Relaxed point defects in MgSe (P63/mmc)

Each is one defect in a periodic cell, named by the atoms that it adds and removes. Nearby atoms may have rearranged, and its site needn't be the most stable one. Unless it was free, the lattice is the bulk crystal's, which may come from another functional.

One Se vacancy (Mg24Se23, charge -3, atomic moments summing to 0.3 μB), relaxed in r2SCAN+rVV10:
47
Lattice="7.6659 0 -6.3979 -3.833 6.6389 -6.3979 3.833 6.6389 6.3979" pbc="T T T"
Mg 3.87 7.053 -9.705
Mg 5.728 3.353 -9.593
Mg 0.065 6.645 -9.617
Se 3.844 4.435 -8.004
Se 1.866 7.724 -7.866
Se 5.801 7.725 -7.84
Mg 1.994 3.323 -6.413
Mg -0.05 6.631 -6.393
Mg 3.852 6.605 -6.407
Mg 5.782 10.019 -6.401
Mg 6.155 3.143 -6.286
Se 3.949 2.217 -4.83
Se -1.897 5.532 -4.836
Se 1.952 5.527 -4.805
Se 5.758 5.546 -4.769
Se -0.135 8.851 -4.786
Se 3.809 8.904 -4.753
Se 7.677 8.887 -4.799
Se 5.801 12.26 -4.777
Mg 9.138 3.08 -3.288
Mg 6.098 3.173 -3.28
Mg 1.986 3.32 -3.209
Mg 3.853 6.61 -3.199
Mg 7.634 6.601 -3.211
Mg -0.042 6.68 -3.228
Mg 1.838 9.968 -3.191
Mg 5.786 10.025 -3.194
Se 1.969 1.063 -1.768
Se 0.009 4.485 -1.767
Se 9.538 7.717 -1.734
Se 3.827 4.408 -1.603
Se 1.904 7.74 -1.605
Se 5.743 7.75 -1.605
Se -0.019 11.072 -1.601
Se 3.833 11.059 -1.601
Se 7.65 4.496 -1.439
Mg 5.678 3.326 -0.005
Mg 0.014 6.587 0.021
Mg 3.802 6.573 -0.014
Mg 7.704 6.693 0.012
Mg 1.9 9.993 -0.009
Mg 0.052 0.379 0.086
Mg 1.51 3.077 0.062
Se 3.866 8.811 1.546
Se 1.854 5.431 1.576
Se 5.732 5.525 1.596
Mg 3.801 6.578 3.2
